Relaxed structures from a DFT study of a regular Hf-O bond near the interface of amorphous HfO2 on amorphous SiO2

They can include metastable forms and reference structures, such as a clean host or a free molecule. Learned potentials proposed many of the starting structures, and made any amorphous part.

A reaction's end (H3Hf40NO150Si35), relaxed in r2SCAN:
229
Lattice="11 0 0 0 11 0 0 0 24.3671" pbc="T T T"
O 7.015 3.68 0.08
Si 7.978 2.364 0.192
Hf 8.042 7.347 0.17
Hf 3.321 10.762 0.205
O 1.215 3.241 0.566
O 0.81 8.723 0.606
O 7.005 1.248 0.923
Hf 4.336 7.603 0.892
O 9.299 2.785 1.079
Hf 10.599 4.592 1.147
O 6.251 8.017 1.24
O 1.647 0.263 1.259
O 9.031 8.692 1.435
Hf 10.82 10.41 1.415
O 8.73 5.793 1.465
Hf 7.252 10.074 1.493
O 3.976 0.895 1.863
O 3.46 9.281 1.853
O 8.991 0.134 1.995
Hf 2.219 2.087 2.083
O 0.663 5.839 2.281
O 4.148 3.373 2.515
O 3.442 6.705 2.458
Hf 5.643 1.95 2.688
O 0.146 1.328 2.904
O 5.825 10.796 2.922
O 7.372 2.998 2.963
O 0.199 9.136 3.03
Hf 9.236 1.864 3.124
O 9.816 4.104 3.229
Hf 7.906 4.951 3.181
Hf 1.614 7.611 3.206
O 7.544 9.159 3.335
O 1.481 3.415 3.416
Hf 9.333 8.296 3.454
Hf 3.713 10.442 3.488
O 5.99 5.507 3.576
Hf 4.027 5.094 3.651
O 2.534 0.991 3.932
Hf 0.4 4.954 4.335
O 8.333 6.658 4.31
O 8.192 0.59 4.399
O 10.909 7.072 4.4
O 2.768 8.734 4.431
O 5.382 1.68 4.63
O 2.202 5.963 4.578
Hf 6.654 10.136 4.858
Hf 1.122 1.938 5.036
O 10.013 2.309 5.173
O 4.661 10.186 5.215
O 3.898 3.871 5.29
O 7.631 4.408 5.406
O 6.147 8.19 5.425
O 9.297 9.071 5.371
O 4.515 6.274 5.543
Hf 6.584 6.245 5.651
O 0.294 0.152 5.81
O 1.305 3.849 5.826
O 10.19 5.261 6.024
Hf 9.21 0.306 6.13
Hf 4.127 8.363 6.101
Hf 9.861 7.267 6.249
Hf 4.466 2.204 6.334
Hf 9.057 3.603 6.54
O 2.443 1.635 6.64
Hf 2.803 5.141 6.564
O 7.298 10.626 6.713
O 8.053 6.756 7.05
O 0.514 8.024 7.076
O 8.385 1.822 7.168
O 3.236 6.997 7.446
O 2.753 9.69 7.352
Hf 0.796 10.054 7.387
O 4.863 0.555 7.505
O 5.942 2.882 7.578
O 3.469 3.697 7.936
O 5.093 8.765 7.852
O 9.794 10.366 7.887
O 0.044 3.013 8.04
O 1.296 5.51 7.965
O 5.87 5.761 8.114
Hf 6.747 0.971 8.221
O 8.867 4.249 8.442
Hf 1.873 2.273 8.504
Hf 1.732 7.399 8.75
O 0.932 0.476 8.873
Hf 4.003 10.35 8.926
Hf 7.812 6.008 8.976
O 9.829 6.547 9.12
Hf 5.211 3.992 9.247
Hf 10.856 4.668 9.175
Hf 4.95 7.405 9.296
O 3.367 1.295 9.498
O 0.459 8.887 9.472
O 8.279 0.951 9.612
O 6.019 10.431 9.585
O 3.215 8.493 9.663
O 6.965 7.621 9.783
O 3.847 5.821 9.92
Hf 10.108 10.898 9.852
O 5.985 2.179 10.058
O 6.997 4.532 10.161
O 1.428 3.597 10.283
O 1.103 6.269 10.421
Hf 8.232 2.799 10.585
O 9.09 9.284 10.648
Hf 10.398 7.654 10.781
O 9.874 4.078 10.944
Hf 7.074 9.394 10.947
O 10.151 1.589 10.955
O 4.043 3.669 11.01
Hf 4.281 1.695 11.349
O 5.147 8.369 11.285
O 3.849 10.615 11.278
Hf 2.678 5.133 11.388
H 1.387 10.945 11.459
N 0.51 10.474 11.674
O 8.897 6.687 11.757
Hf 0.286 2.876 11.903
H 0.796 9.538 11.956
Si 4.191 9.33 12.191
O 7.317 10.906 12.171
O 2.365 1.942 12.258
O 7.832 2.472 12.437
O 0.38 7.712 12.499
H 0.13 10.925 12.504
O 5.423 1.579 12.943
O 7.243 8.246 12.936
O 3.499 5.957 12.989
O 2.905 8.721 12.978
Si 6.992 1.217 13.054
O 1.017 4.432 13.092
Si 8.363 7.064 13.21
O 5.18 9.76 13.438
O 0.324 1.826 13.65
Si 1.892 1.496 13.775
O 7.692 5.86 14.049
O 2.186 10.949 14.018
Si 0.052 7.624 14.067
Si 6.173 8.696 14.13
O 9.444 7.794 14.181
O 9.668 4.239 14.332
Si 2.324 9.397 14.348
Si 4.334 6.075 14.36
O 5.383 7.33 14.411
Si 0.249 4.673 14.537
O 7.467 0.942 14.578
O 5.068 4.64 14.579
O 0.451 6.25 14.8
O 0.878 8.822 14.764
O 2.752 2.308 14.859
Si 8.369 4.843 15.122
O 7.067 9.399 15.281
O 3.328 9.211 15.591
O 7.221 3.856 15.728
O 3.493 6.32 15.744
Si 7.667 10.868 15.745
O 0.68 3.923 15.898
Si 5.601 3.933 15.941
O 4.954 2.467 16.213
Si 3.401 2.034 16.319
O 9.212 10.899 16.265
O 9 5.645 16.376
O 3.134 0.518 16.775
O 0.317 1.431 16.85
O 6.817 0.292 17.046
Si 3.347 9.953 17.026
Si 0.914 2.935 17.154
O 5.052 4.819 17.206
Si 4.246 6.243 17.189
O 2.521 2.903 17.371
O 5.438 7.32 17.406
Si 10.022 0.647 17.464
O 4.764 9.814 17.71
Si 8.955 5.759 17.979
O 2.337 9.179 18.023
Si 6.157 10.387 18.189
O 9.161 1.791 18.252
O 3.159 6.599 18.336
O 0.207 3.42 18.533
O 10.277 6.518 18.496
O 7.706 6.595 18.452
Si 6.47 7.549 18.633
O 7.024 9.07 18.558
O 10.401 10.57 18.617
O 8.756 4.317 18.663
Si 9.702 3.093 19.067
Si 2.602 7.955 19.068
O 5.949 0.282 19.496
O 1.23 7.612 19.777
Si 10.691 7.217 19.889
O 5.841 7.164 20.073
Si 9.882 10.187 20.112
O 3.618 8.451 20.245
O 9.859 8.575 20.215
O 8.404 10.764 20.406
Si 7.003 0.512 20.682
O 9.646 2.896 20.683
O 7.187 2.099 20.808
O 10.485 6.155 21.102
Si 4.681 7.584 21.116
O 10.87 10.869 21.204
Si 8.334 2.866 21.642
O 3.895 6.293 21.695
O 7.787 4.336 22.018
O 6.331 10.95 22.028
O 5.399 8.481 22.281
O 0.96 1.859 22.602
Si 0.398 0.32 22.659
O 5.181 4.24 22.661
Si 10.655 6.56 22.667
O 1.01 7.506 22.651
O 2.573 4.107 22.766
Si 3.848 5.148 22.864
O 8.53 2.051 23.047
Si 6.145 9.718 23.023
O 1.704 10.275 22.969
O 9.402 7.419 23.149
Si 6.665 4.635 23.164
Si 1.968 2.785 23.498
O 6.747 6.162 23.599
Si 1.577 8.676 23.576
O 10.777 5.307 23.696
O 3.181 8.616 23.84
O 7.517 9.331 23.793
O 10.427 0.024 23.886
O 3.114 1.773 24.042
O 3.9 5.923 24.273
O 5.278 10.255 24.302

A reaction's end (H3Hf40NO150Si35), relaxed in r2SCAN:
229
Lattice="11 0 0 0 11 0 0 0 24.3671" pbc="T T T"
O 7.03 3.701 0.077
Si 7.974 2.374 0.194
Hf 8.036 7.361 0.158
Hf 3.326 10.768 0.232
O 1.212 3.268 0.573
O 0.825 8.739 0.624
O 6.997 1.265 0.931
Hf 4.327 7.596 0.909
O 9.291 2.794 1.088
Hf 10.59 4.603 1.147
O 6.239 8.017 1.22
O 1.647 0.278 1.279
O 9.027 8.717 1.41
Hf 10.819 10.43 1.43
O 8.71 5.831 1.494
Hf 7.238 10.086 1.481
O 3.976 0.898 1.885
O 3.46 9.288 1.873
O 8.977 0.14 1.987
Hf 2.228 2.106 2.081
O 0.652 5.843 2.272
O 4.133 3.375 2.533
O 3.428 6.707 2.476
Hf 5.63 1.952 2.724
O 0.117 1.332 2.91
O 5.804 10.789 2.938
O 7.348 3.019 2.978
O 0.179 9.141 3.033
Hf 9.206 1.876 3.111
O 9.793 4.111 3.226
Hf 7.891 4.97 3.206
Hf 1.601 7.621 3.216
O 7.503 9.124 3.299
O 1.458 3.421 3.413
Hf 9.307 8.288 3.41
Hf 3.694 10.448 3.513
O 5.97 5.503 3.615
Hf 4 5.094 3.678
O 2.514 1 3.932
Hf 0.364 4.959 4.326
O 8.317 6.664 4.34
O 8.131 0.591 4.357
O 10.875 7.071 4.365
O 2.732 8.748 4.464
O 2.167 5.958 4.573
O 5.333 1.682 4.653
Hf 6.63 10.097 4.841
Hf 1.083 1.935 5.015
O 9.963 2.303 5.172
O 4.638 10.19 5.25
O 3.858 3.863 5.312
O 9.236 9.093 5.311
O 7.622 4.413 5.457
O 6.116 8.175 5.46
O 4.476 6.271 5.556
O 0.243 0.133 5.728
Hf 6.529 6.212 5.689
O 1.245 3.85 5.819
O 10.155 5.271 6.026
Hf 9.157 0.327 6.069
Hf 9.794 7.271 6.186
Hf 4.114 8.369 6.153
Hf 4.407 2.179 6.362
O 2.388 1.632 6.632
Hf 9.059 3.593 6.597
Hf 2.726 5.128 6.558
O 7.224 10.66 6.684
O 0.443 7.981 7.04
O 8.023 6.789 7.058
O 8.34 1.813 7.155
O 3.073 7.016 7.336
Hf 0.722 10.012 7.289
O 2.671 9.694 7.507
O 4.782 0.558 7.619
O 5.878 2.873 7.607
O 9.692 10.3 7.781
O 3.4 3.683 7.928
O 5.013 8.714 7.939
O 10.968 3.062 8.015
O 1.25 5.471 8.028
O 5.815 5.776 8.076
Hf 6.69 0.948 8.22
Hf 1.804 2.246 8.519
O 8.748 4.22 8.518
O 0.749 0.519 8.675
Hf 1.693 7.366 8.739
Hf 7.775 6.035 8.938
Hf 3.887 10.344 9.104
Hf 5.068 4.028 9.232
Hf 10.808 4.635 9.24
O 9.77 6.483 9.235
Hf 4.946 7.369 9.395
O 0.351 8.846 9.396
O 8.367 1.202 9.642
O 3.316 1.368 9.585
O 6.137 10.418 9.553
O 3.208 8.341 9.727
Hf 9.942 10.948 9.707
O 6.988 7.613 9.832
O 3.788 5.767 9.862
O 5.943 2.24 10.102
O 6.824 4.675 10.217
H 1.271 9.943 10.155
O 1.372 3.553 10.289
O 1.057 6.273 10.483
Hf 7.946 2.99 10.588
N 2.063 10.345 10.632
O 9.095 9.332 10.656
Hf 10.402 7.684 10.838
O 9.82 3.772 10.921
H 1.795 0.236 11.02
Hf 7.076 9.395 10.984
O 10.757 0.985 11.148
O 4.004 3.714 11.075
O 5.206 8.335 11.386
H 2.189 9.71 11.408
O 4.326 10.684 11.406
Hf 4.293 1.76 11.461
Hf 2.598 5.118 11.455
Hf 0.247 2.685 11.912
O 9.017 6.647 11.889
O 7.331 10.937 12.156
O 2.383 1.871 12.337
Si 4.391 9.375 12.339
O 7.912 2.461 12.453
O 0.409 7.97 12.505
O 5.498 1.682 13.016
O 1.101 4.378 12.972
O 3.523 5.994 12.987
O 7.343 8.24 13.022
O 3.03 8.832 13.026
Si 7.048 1.224 13.085
Si 8.463 7.071 13.32
O 5.343 9.766 13.6
O 0.341 1.991 13.801
Si 1.862 1.488 13.855
Si 0.136 7.649 14.06
O 1.949 10.916 14.054
O 7.77 5.884 14.164
Si 6.3 8.652 14.25
O 9.712 4.2 14.254
O 9.539 7.812 14.282
Si 0.309 4.606 14.425
Si 4.365 6.076 14.36
Si 2.355 9.421 14.399
O 5.448 7.307 14.458
O 7.531 0.88 14.592
O 5.086 4.631 14.575
O 0.514 6.189 14.6
O 2.829 2.22 14.903
O 1.035 8.671 14.91
Si 8.459 4.78 15.137
O 7.204 9.337 15.402
O 3.43 9.363 15.59
O 7.262 3.832 15.719
O 3.501 6.331 15.728
O 0.756 3.955 15.834
Si 7.769 10.847 15.79
Si 5.642 3.941 15.94
O 4.991 2.487 16.272
O 9.316 10.936 16.285
Si 3.436 2.056 16.392
O 9.183 5.46 16.41
O 3.126 0.577 16.936
O 0.375 1.503 16.88
O 6.931 0.29 17.092
Si 0.949 3.023 17.139
Si 3.398 10.004 17.07
O 5.113 4.869 17.184
Si 4.228 6.244 17.183
O 2.555 3.001 17.378
Si 10.089 0.709 17.489
O 5.332 7.396 17.462
O 4.824 9.889 17.723
Si 8.97 5.754 17.977
O 2.4 9.14 17.999
O 7.645 6.588 18.181
Si 6.223 10.406 18.222
O 9.211 1.856 18.259
O 3.104 6.519 18.321
O 0.206 3.541 18.492
O 10.229 6.592 18.517
Si 6.466 7.544 18.608
O 7.039 9.06 18.61
O 10.457 10.634 18.648
O 8.748 4.382 18.793
Si 2.626 7.912 19.044
Si 9.736 3.154 19.09
O 5.998 0.315 19.516
O 1.247 7.634 19.774
Si 10.703 7.259 19.902
O 5.93 7.101 20.077
Si 9.924 10.233 20.131
O 3.689 8.391 20.183
O 9.891 8.623 20.241
O 8.444 10.806 20.422
Si 7.045 0.552 20.702
O 9.711 2.908 20.705
O 7.235 2.139 20.811
O 10.498 6.186 21.105
Si 4.747 7.559 21.09
O 10.913 10.9 21.225
Si 8.387 2.889 21.652
O 3.943 6.294 21.702
O 7.838 4.359 22.027
O 6.366 10.995 22.046
O 5.425 8.515 22.232
O 0.99 1.877 22.619
O 5.211 4.234 22.649
Si 0.427 0.341 22.681
Si 10.659 6.581 22.673
O 1.021 7.52 22.666
O 2.599 4.119 22.774
Si 3.883 5.148 22.867
Si 6.15 9.741 23.009
O 1.729 10.29 22.995
O 8.55 2.063 23.056
Si 6.691 4.645 23.151
O 9.409 7.444 23.15
Si 1.984 2.809 23.518
O 6.757 6.177 23.569
Si 1.591 8.686 23.593
O 10.765 5.322 23.697
O 7.513 9.343 23.79
O 10.444 0.044 23.898
O 3.195 8.614 23.855
O 3.118 1.802 24.096
O 3.932 5.915 24.281
O 5.278 10.273 24.289

A reaction's end (H3Hf40NO150Si35), relaxed in r2SCAN:
229
Lattice="11 0 0 0 11 0 0 0 24.3671" pbc="T T T"
O 7.021 3.681 0.085
Si 7.982 2.363 0.195
Hf 8.046 7.346 0.172
Hf 3.325 10.761 0.205
O 1.222 3.24 0.568
O 0.815 8.722 0.608
O 7.007 1.246 0.922
Hf 4.34 7.601 0.893
O 9.304 2.782 1.082
Hf 10.603 4.589 1.148
O 6.254 8.015 1.243
O 1.651 0.263 1.259
O 9.033 8.691 1.435
Hf 10.824 10.411 1.418
O 8.734 5.791 1.466
Hf 7.254 10.072 1.492
O 3.979 0.892 1.864
O 3.462 9.278 1.854
O 8.992 0.132 1.995
Hf 2.224 2.085 2.084
O 0.666 5.836 2.281
O 4.149 3.37 2.516
O 3.444 6.702 2.458
Hf 5.646 1.947 2.689
O 0.147 1.321 2.904
O 5.827 10.793 2.922
O 7.374 2.994 2.964
O 0.201 9.133 3.031
Hf 9.238 1.861 3.125
O 9.818 4.101 3.23
Hf 7.909 4.948 3.181
Hf 1.617 7.609 3.206
O 7.546 9.157 3.335
O 1.481 3.411 3.416
Hf 9.335 8.294 3.454
Hf 3.716 10.44 3.489
O 5.992 5.504 3.576
Hf 4.029 5.092 3.652
O 2.536 0.988 3.932
Hf 0.402 4.951 4.336
O 8.335 6.656 4.309
O 8.194 0.587 4.4
O 10.911 7.07 4.4
O 2.77 8.732 4.431
O 5.383 1.677 4.631
O 2.204 5.96 4.577
Hf 6.656 10.133 4.858
Hf 1.123 1.934 5.036
O 10.015 2.305 5.173
O 4.662 10.184 5.216
O 3.9 3.868 5.29
O 7.634 4.405 5.406
O 6.149 8.187 5.424
O 9.298 9.068 5.37
O 4.517 6.271 5.543
Hf 6.586 6.242 5.649
O 0.296 0.148 5.811
O 1.306 3.846 5.826
O 10.192 5.258 6.024
Hf 9.211 0.302 6.13
Hf 4.128 8.36 6.102
Hf 9.863 7.264 6.248
Hf 4.466 2.201 6.334
Hf 9.06 3.599 6.539
O 2.443 1.631 6.64
Hf 2.803 5.138 6.564
O 7.299 10.622 6.713
O 8.054 6.754 7.048
O 0.514 8.021 7.078
O 8.385 1.819 7.166
O 3.233 6.996 7.442
O 2.754 9.688 7.354
Hf 0.796 10.051 7.39
O 4.864 0.552 7.505
O 5.942 2.879 7.578
O 3.469 3.693 7.936
O 5.093 8.759 7.853
O 9.794 10.362 7.888
O 0.042 3.011 8.036
O 1.297 5.506 7.967
O 5.869 5.758 8.114
Hf 6.749 0.968 8.22
O 8.865 4.246 8.441
Hf 1.871 2.27 8.504
Hf 1.733 7.395 8.753
O 0.929 0.474 8.874
Hf 4.005 10.347 8.927
Hf 7.811 6.003 8.973
O 9.825 6.542 9.123
Hf 5.21 3.989 9.246
Hf 10.854 4.665 9.174
Hf 4.951 7.401 9.299
O 3.366 1.29 9.497
O 0.46 8.883 9.473
O 8.279 0.95 9.611
O 6.022 10.425 9.585
O 3.216 8.49 9.664
O 6.966 7.614 9.788
O 3.843 5.819 9.916
Hf 10.106 10.896 9.853
O 5.983 2.175 10.058
O 6.996 4.529 10.161
O 1.425 3.592 10.279
O 1.101 6.266 10.424
Hf 8.23 2.797 10.586
O 9.089 9.281 10.648
Hf 10.397 7.65 10.783
O 9.872 4.075 10.942
Hf 7.074 9.39 10.95
O 10.147 1.586 10.958
O 4.042 3.667 11.008
Hf 4.28 1.693 11.348
O 5.149 8.365 11.287
O 3.852 10.612 11.276
Hf 2.674 5.129 11.388
H 1.386 10.949 11.459
N 0.51 10.476 11.673
O 8.904 6.688 11.775
Hf 0.283 2.874 11.902
H 0.795 9.539 11.954
Si 4.193 9.328 12.192
O 7.319 10.905 12.171
O 2.364 1.94 12.255
O 7.827 2.471 12.438
O 0.382 7.723 12.499
H 0.128 10.925 12.504
O 5.42 1.575 12.942
O 7.245 8.247 12.945
O 3.504 5.96 12.98
O 2.909 8.721 12.98
Si 6.99 1.215 13.054
O 1.026 4.435 13.079
Si 8.369 7.071 13.225
O 5.183 9.76 13.437
O 0.325 1.831 13.651
Si 1.893 1.498 13.774
O 2.183 10.951 14.017
O 7.702 5.871 14.073
Si 0.057 7.63 14.068
Si 6.172 8.697 14.136
O 9.45 7.809 14.191
O 9.671 4.232 14.302
Si 2.33 9.4 14.35
Si 4.332 6.075 14.354
O 5.38 7.331 14.417
Si 0.25 4.672 14.522
O 7.463 0.941 14.58
O 5.068 4.642 14.574
O 0.449 6.249 14.787
O 0.889 8.819 14.772
O 2.754 2.312 14.855
Si 8.382 4.827 15.118
O 7.062 9.402 15.29
O 3.34 9.222 15.59
O 7.221 3.853 15.724
O 3.477 6.316 15.731
Si 7.666 10.871 15.75
O 0.679 3.923 15.882
Si 5.601 3.939 15.939
O 4.947 2.477 16.22
Si 3.393 2.042 16.32
O 9.211 10.908 16.267
O 9.053 5.586 16.378
O 3.111 0.527 16.774
O 0.31 1.443 16.854
Si 3.343 9.963 17.027
O 6.823 0.3 17.054
Si 0.906 2.949 17.149
O 5.056 4.839 17.196
Si 4.219 6.244 17.181
O 2.513 2.916 17.369
O 5.375 7.355 17.416
Si 10.015 0.66 17.468
O 4.755 9.852 17.719
Si 8.946 5.757 17.973
O 2.338 9.169 18.013
Si 6.155 10.402 18.198
O 9.154 1.81 18.251
O 3.117 6.573 18.324
O 7.665 6.596 18.341
O 0.191 3.446 18.52
O 10.245 6.541 18.505
Si 6.448 7.553 18.613
O 7.007 9.073 18.564
O 10.393 10.584 18.622
O 8.739 4.339 18.704
Si 9.695 3.108 19.072
Si 2.594 7.943 19.058
O 5.952 0.298 19.504
O 1.219 7.625 19.776
Si 10.68 7.23 19.896
O 5.86 7.144 20.066
Si 9.88 10.199 20.119
O 3.63 8.427 20.221
O 9.851 8.587 20.227
O 8.402 10.776 20.413
Si 7.004 0.524 20.692
O 9.653 2.895 20.687
O 7.189 2.111 20.819
O 10.483 6.161 21.104
Si 4.694 7.572 21.103
O 10.873 10.877 21.207
Si 8.343 2.871 21.649
O 3.908 6.286 21.692
O 7.8 4.342 22.027
O 6.332 10.958 22.036
O 5.404 8.484 22.262
O 0.966 1.859 22.605
Si 0.403 0.321 22.662
O 5.19 4.236 22.663
Si 10.659 6.558 22.67
O 1.016 7.502 22.653
O 2.581 4.105 22.766
Si 3.857 5.145 22.864
Si 6.147 9.715 23.019
O 1.707 10.274 22.97
O 8.537 2.051 23.051
Si 6.671 4.635 23.169
O 9.409 7.418 23.155
Si 1.975 2.785 23.5
O 6.748 6.163 23.602
Si 1.581 8.674 23.577
O 10.782 5.303 23.695
O 3.186 8.614 23.84
O 7.518 9.326 23.79
O 10.431 0.024 23.889
O 3.121 1.771 24.042
O 3.906 5.923 24.271
O 5.279 10.245 24.301

A reaction's end (H3Hf40NO150Si35), relaxed in r2SCAN:
229
Lattice="11 0 0 0 11 0 0 0 24.3671" pbc="T T T"
O 7.008 3.658 0.099
Si 7.972 2.339 0.199
Hf 8.071 7.328 0.162
Hf 3.351 10.737 0.196
O 1.239 3.226 0.538
O 0.828 8.709 0.582
O 7.007 1.216 0.937
Hf 4.374 7.582 0.892
O 9.305 2.763 1.064
Hf 10.616 4.567 1.107
O 1.679 0.241 1.246
O 6.29 8.005 1.271
O 8.757 5.741 1.399
O 9.045 8.662 1.44
Hf 10.852 10.405 1.39
Hf 7.269 10.041 1.502
O 4.001 0.865 1.843
O 3.464 9.242 1.843
O 9.023 0.116 1.975
Hf 2.257 2.076 2.043
O 0.673 5.816 2.241
O 3.468 6.674 2.445
O 4.18 3.326 2.518
Hf 5.66 1.902 2.698
O 0.174 1.355 2.852
O 7.382 2.968 2.936
O 5.803 10.747 2.91
O 0.238 9.133 3.005
Hf 9.258 1.847 3.101
Hf 7.915 4.913 3.11
O 9.828 4.084 3.193
Hf 1.642 7.584 3.163
O 1.527 3.418 3.388
O 7.614 9.23 3.375
O 5.996 5.512 3.469
Hf 9.38 8.334 3.455
Hf 3.691 10.405 3.489
Hf 4.035 5.048 3.649
O 2.556 0.987 3.886
O 8.35 6.673 4.218
Hf 0.398 4.943 4.292
O 8.204 0.588 4.384
O 10.921 7.046 4.363
O 2.728 8.735 4.41
O 2.22 5.923 4.533
O 5.461 1.605 4.665
Hf 6.608 10.209 4.848
Hf 1.132 1.945 4.967
O 10.01 2.311 5.156
O 3.941 3.817 5.306
O 7.605 4.428 5.311
O 6.121 8.244 5.266
O 4.601 10.241 5.263
O 9.42 9.056 5.418
O 4.555 6.239 5.515
Hf 6.584 6.318 5.457
O 0.27 0.13 5.565
O 1.282 3.847 5.809
O 10.164 5.21 5.967
Hf 9.203 0.337 6.124
Hf 4.139 8.364 6.143
Hf 9.811 7.179 6.21
Hf 4.461 2.099 6.353
O 2.453 1.678 6.543
Hf 8.976 3.593 6.491
Hf 2.779 5.114 6.518
O 7.282 10.61 6.721
O 7.952 6.708 6.983
Hf 0.756 9.848 6.97
O 8.286 1.822 7.067
O 0.455 7.836 7.069
O 2.704 9.609 7.237
O 3.056 6.991 7.271
O 5.915 2.84 7.606
O 5.187 8.544 7.785
O 9.973 10.422 7.839
O 4.684 0.574 7.854
O 3.441 3.687 7.922
O 1.287 5.366 8.02
O 10.931 2.942 8.053
Hf 6.741 0.928 8.263
O 5.682 5.764 8.316
O 1.253 0.327 8.425
Hf 1.815 2.399 8.414
O 8.766 4.251 8.378
Hf 1.806 7.243 8.824
Hf 7.7 5.973 8.907
Hf 3.154 10.58 9.068
Hf 5.125 3.961 9.213
Hf 10.753 4.624 9.191
O 9.691 6.468 9.211
Hf 4.959 7.53 9.405
O 0.455 8.675 9.438
O 8.266 1.244 9.554
O 3.209 8.606 9.626
O 3.097 1.563 9.723
O 6.382 10.288 9.662
O 7.034 7.603 9.832
Hf 10.615 10.677 9.809
O 3.476 6.106 9.907
O 5.856 2.165 10.129
O 6.899 4.542 10.177
H 5.739 10.734 10.249
O 1.344 3.623 10.295
O 0.928 6.17 10.461
Hf 8.02 2.867 10.6
Hf 10.41 7.56 10.842
O 9.321 9.36 10.757
N 1.53 10.449 10.805
O 10.58 1.288 10.886
O 9.774 3.911 10.918
O 4.034 3.856 11.021
Hf 7.359 9.194 11.142
O 4.202 10.755 11.216
H 1.682 9.574 11.288
O 5.242 8.415 11.373
H 1.718 0.177 11.479
Hf 4.222 1.869 11.472
Hf 2.541 5.172 11.451
Hf 0.211 2.797 11.889
O 8.832 6.823 11.901
Si 4.345 9.468 12.214
O 7.256 10.86 12.168
O 2.339 2.015 12.365
O 7.904 2.374 12.476
O 0.429 7.701 12.53
O 2.984 8.909 12.908
O 5.445 1.654 13
O 1.014 4.455 13.03
O 3.438 6.023 13.022
Si 6.99 1.173 13.077
O 7.277 8.31 13.148
Si 8.403 7.131 13.408
O 5.23 9.849 13.545
O 0.257 1.962 13.739
Si 1.8 1.554 13.854
O 2.001 10.989 14.025
Si 0.132 7.613 14.102
O 7.719 5.934 14.229
O 9.651 4.239 14.262
O 9.534 7.855 14.305
Si 6.133 8.741 14.283
Si 2.354 9.467 14.312
Si 4.284 6.106 14.382
Si 0.245 4.639 14.487
O 5.332 7.367 14.46
O 7.437 0.87 14.605
O 5.04 4.674 14.586
O 0.457 6.205 14.794
O 1.018 8.739 14.816
O 2.727 2.303 14.925
Si 8.401 4.787 15.162
O 3.404 9.351 15.532
O 7.021 9.395 15.467
O 7.201 3.833 15.719
O 3.437 6.329 15.766
Si 7.673 10.878 15.828
O 0.669 3.908 15.862
Si 5.583 3.953 15.941
O 4.924 2.498 16.253
O 9.232 10.934 16.289
Si 3.37 2.066 16.387
O 9.139 5.425 16.444
O 3.072 0.563 16.869
O 0.318 1.474 16.903
Si 3.367 9.995 17.013
O 6.891 0.355 17.155
Si 0.891 2.992 17.167
O 5.066 4.864 17.203
Si 4.183 6.239 17.21
O 2.497 2.973 17.415
Si 10.017 0.693 17.496
O 5.289 7.397 17.464
O 4.792 9.913 17.676
Si 8.935 5.747 18.002
O 2.393 9.124 17.962
O 7.62 6.603 18.178
Si 6.169 10.422 18.241
O 9.156 1.852 18.271
O 3.075 6.513 18.362
O 0.159 3.52 18.52
O 10.205 6.588 18.514
Si 6.433 7.552 18.599
O 6.992 9.072 18.601
O 10.378 10.603 18.641
O 8.709 4.387 18.837
Si 2.602 7.926 19.046
Si 9.686 3.142 19.11
O 5.925 0.28 19.567
O 1.207 7.691 19.761
Si 10.677 7.262 19.896
O 5.905 7.099 20.065
Si 9.87 10.211 20.133
O 3.666 8.401 20.19
O 9.83 8.602 20.252
O 8.398 10.796 20.439
Si 6.998 0.54 20.728
O 9.672 2.879 20.72
O 7.187 2.129 20.825
O 10.506 6.167 21.083
Si 4.73 7.555 21.084
O 10.89 10.874 21.201
Si 8.351 2.866 21.666
O 3.933 6.284 21.688
O 7.83 4.34 22.064
O 6.349 10.986 22.089
O 5.438 8.49 22.228
Si 0.437 0.312 22.646
O 1.006 1.846 22.577
O 1.047 7.484 22.636
O 2.606 4.095 22.745
O 5.209 4.226 22.653
Si 10.689 6.542 22.652
Si 3.877 5.139 22.854
Si 6.173 9.703 23.021
O 1.736 10.258 22.953
O 8.519 2.022 23.056
Si 6.68 4.626 23.185
O 9.439 7.394 23.153
Si 2.003 2.775 23.478
O 6.74 6.155 23.62
Si 1.61 8.656 23.559
O 10.818 5.273 23.655
O 3.212 8.593 23.829
O 7.544 9.305 23.786
O 10.461 0.027 23.872
O 3.141 1.764 24.044
O 3.92 5.908 24.265
O 5.301 10.194 24.317
